Relaxed structures: Fm-3m Pd(100) on Pa-3 MgSe2(100)

5 cells of Pd(100) on 1 of MgSe2(100), with [031] along [010]; the film is strained by +4.5% and +4.5% in the plane and −7.3% along its normal. The learned potential PET-MAD placed the film on the substrate, for up to three pairs of terminations. DFT then relaxed up to 6 Å on each side of the interface, with the rest of the substrate held and the rest of the film rigid, and the same atoms of each slab alone.

The interface (Mg12Pd30Se24), relaxed in r2SCAN+rVV10:
66
Lattice="6.4411 0 0 0 6.4411 0 0 0 43.2" pbc="T T F"
Se 5.731 0.814 7.486
Se 3.928 4.031 7.482
Mg 3.337 0.027 8.413
Mg 6.322 3.251 8.413
Se 2.534 2.607 8.804
Se 0.686 5.831 8.806
Se 5.732 2.509 10.837
Se 3.929 5.727 10.839
Mg 3.185 3.2 11.43
Mg 0.034 6.424 11.433
Se 2.534 0.686 12.157
Se 0.686 3.907 12.157
Se 5.755 0.686 14.006
Se 3.907 3.907 14.006
Mg 3.22 0 14.692
Mg 0 3.22 14.692
Se 2.534 2.534 15.378
Se 0.686 5.755 15.378
Se 5.755 2.534 17.226
Se 3.907 5.755 17.226
Mg 0 0 17.913
Mg 3.22 3.22 17.913
Se 2.534 0.686 18.599
Se 0.686 3.907 18.599
Se 3.917 3.905 20.433
Se 5.769 0.663 20.456
Mg 3.208 0.01 21.088
Mg 0.001 3.219 21.133
Se 2.526 2.551 21.806
Se 0.681 5.758 21.88
Se 5.861 2.478 23.611
Se 3.865 5.728 23.566
Mg 3.519 3.248 24.205
Mg 6.194 0.102 24.43
Se 2.542 0.826 24.957
Se 0.84 4.111 25.388
Pd 4.131 0.935 26.745
Pd 0.147 2.212 26.727
Pd 5.265 4.828 26.68
Pd 2.8 3.443 26.762
Pd 1.389 6.085 26.758
Pd 5.936 0.332 28.607
Pd 2.094 1.541 28.607
Pd 4.668 2.882 28.607
Pd 0.787 4.174 28.608
Pd 3.42 5.423 28.571
Pd 4.014 0.932 30.404
Pd 0.168 2.227 30.405
Pd 2.734 3.518 30.394
Pd 5.316 4.806 30.415
Pd 1.45 6.08 30.397
Pd 5.959 0.29 32.186
Pd 2.094 1.578 32.186
Pd 4.67 2.867 32.186
Pd 0.806 4.155 32.186
Pd 3.382 5.443 32.186
Pd 4.026 0.935 33.974
Pd 0.162 2.223 33.974
Pd 2.738 3.511 33.974
Pd 5.314 4.8 33.974
Pd 1.45 6.088 33.974
Pd 5.958 0.291 35.752
Pd 2.094 1.579 35.752
Pd 4.67 2.868 35.752
Pd 0.805 4.156 35.752
Pd 3.382 5.444 35.752

The strained slab of Fm-3m Pd(100) alone (Pd30), relaxed in r2SCAN+rVV10:
30
Lattice="6.4411 0 0 0 6.4411 0 0 0 22.4" pbc="T T F"
Pd 4.025 0.941 6.753
Pd 0.157 2.227 6.753
Pd 2.736 3.516 6.753
Pd 5.312 4.805 6.753
Pd 1.446 6.093 6.753
Pd 5.956 0.294 8.537
Pd 2.091 1.583 8.535
Pd 4.667 2.872 8.537
Pd 0.803 4.16 8.536
Pd 3.378 5.449 8.536
Pd 4.023 0.939 10.315
Pd 0.159 2.227 10.315
Pd 2.735 3.515 10.315
Pd 5.311 4.803 10.315
Pd 1.447 6.092 10.315
Pd 5.955 0.294 12.098
Pd 2.091 1.582 12.098
Pd 4.667 2.87 12.098
Pd 0.802 4.159 12.098
Pd 3.379 5.447 12.098
Pd 4.023 0.939 13.885
Pd 0.159 2.227 13.885
Pd 2.735 3.515 13.885
Pd 5.311 4.803 13.885
Pd 1.447 6.092 13.885
Pd 5.955 0.295 15.663
Pd 2.091 1.583 15.663
Pd 4.667 2.872 15.663
Pd 0.802 4.16 15.663
Pd 3.379 5.448 15.663
